Relaxed structures: F-43m InP(110) on Pa-3 RuS2(100)

4 cells of InP(110) on 3 of RuS2(100), with [1-10] along [011]; the film is strained by +1.2% and −4.6% in the plane and +0.7% along its normal. The learned potential PET-MAD placed the film on the substrate, for up to three pairs of terminations. DFT then relaxed up to 6 Å on each side of the interface, with the rest of the substrate held and the rest of the film rigid, and the same atoms of each slab alone.

The interface (44 In, 44 P, 48 Ru and 96 S atoms), relaxed in r2SCAN+rVV10:
232
Lattice="5.6178 5.6178 0 -11.2356 5.6178 0 0 0 57.6" pbc="T T F"
S -0.63 0.564 6.805
S -2.177 3.375 6.81
S -6.248 6.182 6.805
S -0.63 6.182 6.805
S -7.795 8.993 6.81
S -2.177 8.993 6.81
Ru -0.032 2.696 7.507
Ru -8.39 5.503 7.509
Ru -2.773 5.503 7.509
Ru 2.845 5.503 7.509
Ru -5.65 8.313 7.507
Ru -0.032 8.313 7.507
S -3.439 2.099 8.012
S -4.986 4.908 8.014
S 0.631 4.908 8.014
S -9.056 7.717 8.012
S -3.439 7.717 8.012
S -4.986 10.526 8.014
S -0.623 2.156 9.577
S -7.801 4.965 9.58
S -2.183 4.965 9.58
S 3.435 4.965 9.58
S -6.241 7.774 9.577
S -0.623 7.774 9.577
Ru -2.794 2.804 10.22
Ru -5.629 5.613 10.22
Ru -0.011 5.613 10.22
Ru 5.607 5.613 10.22
Ru -8.412 8.422 10.22
Ru -2.794 8.422 10.22
S -4.977 3.44 10.859
S 0.641 3.44 10.859
S -9.066 6.249 10.861
S -3.448 6.249 10.861
S 2.17 6.249 10.861
S -4.977 9.058 10.859
S -0.629 0.629 12.403
S -2.18 3.438 12.403
S 3.438 3.438 12.403
S -6.247 6.246 12.403
S -0.629 6.247 12.403
S -2.18 9.055 12.403
Ru -5.618 2.809 13.032
Ru 0 2.809 13.032
Ru -8.427 5.618 13.032
Ru -2.809 5.618 13.032
Ru 2.809 5.618 13.032
Ru -5.618 8.427 13.032
S -3.438 2.18 13.661
S 2.18 2.18 13.661
S -4.989 4.989 13.661
S 0.629 4.989 13.661
S -3.438 7.798 13.661
S -4.989 10.607 13.661
S -0.629 2.18 15.212
S -7.798 4.989 15.212
S -2.18 4.989 15.212
S 3.438 4.989 15.212
S -6.247 7.798 15.212
S -0.629 7.798 15.212
Ru 0 0 15.841
Ru -2.809 2.809 15.841
Ru 2.809 2.809 15.841
Ru -5.618 5.618 15.841
Ru 0 5.618 15.841
Ru -2.809 8.427 15.841
S -4.989 3.438 16.47
S 0.629 3.438 16.47
S -9.055 6.247 16.47
S -3.438 6.246 16.47
S 2.18 6.246 16.47
S -4.989 9.055 16.47
S -0.629 0.629 18.021
S -2.18 3.438 18.021
S 3.438 3.438 18.021
S -6.247 6.246 18.021
S -0.629 6.247 18.021
S -2.18 9.055 18.021
Ru -5.618 2.809 18.65
Ru 0 2.809 18.65
Ru -8.427 5.618 18.65
Ru -2.809 5.618 18.65
Ru 2.809 5.618 18.65
Ru -5.618 8.427 18.65
S -3.438 2.18 19.279
S 2.18 2.18 19.279
S -4.989 4.989 19.279
S 0.629 4.989 19.279
S -3.438 7.798 19.279
S -4.989 10.607 19.279
S -0.629 2.18 20.83
S -7.798 4.989 20.83
S -2.18 4.989 20.83
S 3.438 4.989 20.83
S -6.247 7.798 20.83
S -0.629 7.798 20.83
Ru 0 0 21.459
Ru -2.809 2.809 21.459
Ru 2.809 2.809 21.459
Ru -5.618 5.618 21.459
Ru 0 5.618 21.459
Ru -2.809 8.427 21.459
S -4.989 3.438 22.087
S 0.629 3.438 22.087
S -9.055 6.247 22.087
S -3.438 6.246 22.087
S 2.18 6.246 22.087
S -4.989 9.055 22.087
S 3.431 3.445 23.642
S -0.619 6.232 23.643
S -6.264 6.265 23.601
S -2.16 9.062 23.594
S -0.633 0.634 23.652
S -2.17 3.432 23.66
Ru -8.425 5.615 24.223
Ru 0.006 8.407 24.239
Ru -0.001 2.811 24.299
Ru -2.806 5.614 24.272
Ru 2.814 5.616 24.312
Ru -5.62 8.435 24.251
S -4.982 4.985 24.833
S -3.447 7.803 24.845
S -3.419 2.168 24.946
S -9.055 7.794 24.912
S -4.996 10.614 24.897
S 0.636 4.975 24.95
S -7.792 4.946 26.349
S -0.659 7.729 26.393
S -6.246 7.79 26.448
S -2.176 4.95 26.529
S 3.487 4.951 26.54
S -0.63 2.14 26.583
Ru -5.619 5.574 26.873
Ru -2.836 8.371 26.898
Ru 0.004 5.599 27.148
Ru -8.403 8.325 27.089
Ru -5.506 11.14 27.117
Ru -2.889 2.789 27.162
S -5.066 3.489 27.486
S -3.56 6.321 27.505
S 0.658 3.43 27.71
S -8.926 6.135 27.672
S -4.922 9.004 27.67
S 2.186 6.231 27.768
P 0.085 0.157 29.537
P -0.58 6.405 29.477
P -7.965 8.478 29.504
P -3.08 3.501 29.65
In -5.608 3.195 29.98
In 3.339 5.292 29.994
In -3 5.992 29.972
In 0.873 2.429 30.105
In -4.135 10.012 31.258
P -7.167 4.616 31.448
In -6.818 7.149 31.378
P -4.307 7.459 31.552
In 0.09 5.774 31.851
In -2.522 2.877 32.008
P -0.108 3.329 32.165
P 2.53 6.098 32.16
In -6.259 3.749 33.729
P -7.72 8.038 33.698
P -4.937 10.855 33.673
In -3.417 6.54 33.78
P -3.75 4.048 33.866
In 3.81 4.908 33.94
P -0.936 6.87 33.868
In 1.042 2.094 33.986
In -2.636 2.943 35.914
P -0.139 3.256 35.914
P -7.161 4.66 35.914
In 0.172 5.752 35.914
P 2.67 6.065 35.914
In -6.85 7.157 35.914
P -4.352 7.469 35.914
In -4.041 9.965 35.914
In 0.875 2.241 38.01
In -6.148 3.645 38.01
P -3.65 3.958 38.01
In 3.684 5.05 38.01
P -10.672 5.363 38.01
In -3.339 6.454 38.01
P -0.841 6.767 38.01
P -7.863 8.172 38.01
In -2.636 2.943 40.106
P -0.139 3.256 40.106
P -7.161 4.66 40.106
In 0.172 5.752 40.106
P 2.67 6.065 40.106
In -6.85 7.157 40.106
P -4.352 7.469 40.106
In -4.041 9.965 40.106
In 0.875 2.241 42.202
In -6.148 3.645 42.202
P -3.65 3.958 42.202
In 3.684 5.05 42.202
P -10.672 5.363 42.202
In -3.339 6.454 42.202
P -0.841 6.767 42.202
P -7.863 8.172 42.202
In -2.636 2.943 44.298
P -0.139 3.256 44.298
P -7.161 4.66 44.298
In 0.172 5.752 44.298
P 2.67 6.065 44.298
In -6.85 7.157 44.298
P -4.352 7.469 44.298
In -4.041 9.965 44.298
In 0.893 2.225 46.354
In -6.129 3.63 46.354
P -3.627 3.936 46.418
In 3.702 5.034 46.354
P -10.649 5.34 46.418
In -3.32 6.438 46.354
P -0.818 6.745 46.418
P -7.84 8.149 46.418
P -0.132 3.251 48.455
P -7.154 4.655 48.455
P 2.677 6.06 48.455
P -4.346 7.464 48.455
In -2.628 2.937 48.574
In 0.181 5.746 48.574
In -6.841 7.151 48.574
In -4.032 9.96 48.574
In 1.177 1.94 50.124
In -5.845 3.344 50.124
In 3.986 4.749 50.124
In -3.036 6.153 50.124
P -3.52 3.829 50.817
P -0.711 6.638 50.817
P -7.733 8.043 50.817
P -4.924 10.851 50.817

The strained slab of F-43m InP(110) alone (44 In and 44 P atoms), relaxed in r2SCAN+rVV10:
88
Lattice="5.6178 5.6178 0 -11.2356 5.6178 0 0 0 34.56" pbc="T T F"
P -3.498 3.824 6.554
P -0.689 6.633 6.554
P -7.711 8.037 6.554
P -4.902 10.846 6.554
In 1.194 1.941 7.253
In -5.828 3.345 7.253
In 4.003 4.749 7.253
In -3.019 6.154 7.253
In -2.621 2.947 8.795
In 0.188 5.756 8.795
In -6.834 7.161 8.795
In -4.025 9.97 8.796
P -0.121 3.257 8.928
P -7.143 4.661 8.928
P 2.688 6.066 8.927
P -4.334 7.47 8.928
In 0.909 2.227 11.024
In -6.113 3.631 11.024
P -3.609 3.936 10.962
In 3.718 5.036 11.024
P -10.632 5.341 10.962
In -3.304 6.44 11.024
P -0.8 6.745 10.962
P -7.823 8.15 10.962
In -2.62 2.945 13.088
P -0.122 3.258 13.088
P -7.144 4.662 13.088
In 0.189 5.754 13.088
P 2.687 6.066 13.088
In -6.833 7.158 13.088
P -4.335 7.471 13.088
In -4.024 9.967 13.088
In 0.891 2.243 15.184
In -6.131 3.647 15.184
P -3.633 3.96 15.184
In 3.7 5.051 15.184
P -10.656 5.364 15.184
In -3.322 6.456 15.184
P -0.824 6.769 15.184
P -7.847 8.173 15.184
In -2.62 2.945 17.28
P -0.122 3.258 17.28
P -7.144 4.662 17.28
In 0.189 5.754 17.28
P 2.687 6.066 17.28
In -6.833 7.158 17.28
P -4.335 7.471 17.28
In -4.024 9.967 17.28
In 0.891 2.243 19.376
In -6.131 3.647 19.376
P -3.633 3.96 19.376
In 3.7 5.051 19.376
P -10.656 5.364 19.376
In -3.322 6.456 19.376
P -0.824 6.769 19.376
P -7.847 8.173 19.376
In -2.62 2.945 21.472
P -0.122 3.258 21.472
P -7.144 4.662 21.472
In 0.189 5.754 21.472
P 2.687 6.066 21.472
In -6.833 7.158 21.472
P -4.335 7.471 21.472
In -4.024 9.967 21.472
In 0.91 2.227 23.528
In -6.112 3.631 23.528
In 3.719 5.035 23.528
In -3.303 6.44 23.528
P -3.61 3.937 23.592
P -10.632 5.342 23.592
P -0.801 6.746 23.592
P -7.823 8.151 23.592
P -0.116 3.252 25.629
P -7.138 4.657 25.629
P 2.693 6.061 25.629
P -4.329 7.466 25.629
In -2.611 2.939 25.748
In 0.198 5.748 25.748
In -6.825 7.152 25.748
In -4.016 9.961 25.748
In 1.194 1.942 27.299
In -5.828 3.346 27.299
In 4.003 4.75 27.299
In -3.019 6.155 27.299
P -3.503 3.831 27.991
P -0.694 6.64 27.991
P -7.716 8.044 27.991
P -4.907 10.853 27.991
